Relaxed structures: R-3m Sb2Te3(0001) on P63/mmc BN(0001)

1 cell of Sb2Te3(0001) on 3 of BN(0001), with [11-20] along [1-100]; the film is strained by +1.2% and +1.2% in the plane and −1.5% along its normal. The learned potential PET-MAD placed the film on the substrate, for up to three pairs of terminations. DFT then relaxed up to 6 Å on each side of the interface, with the rest of the substrate held and the rest of the film rigid, and the same atoms of each slab alone.

The strained slab of R-3m Sb2Te3(0001) alone (6 Sb and 9 Te atoms), relaxed in r2SCAN+rVV10:
15
Lattice="0 4.3341 0 -3.7534 -2.1671 0 0 0 40.96" pbc="T T F"
Te -0.022 -0.013 6.638
Sb -2.522 -0.011 8.308
Te -1.275 2.157 10.263
Sb -0.025 -0.011 12.209
Te -2.528 -0.013 13.888
Te -1.271 2.155 16.856
Sb -0.02 -0.011 18.531
Te -2.523 -0.013 20.48
Sb -1.276 2.156 22.431
Te -0.026 -0.013 24.11
Te -2.522 -0.012 27.078
Sb -1.271 2.156 28.753
Te -0.02 -0.011 30.698
Sb -2.523 -0.008 32.652
Te -1.272 2.153 34.322
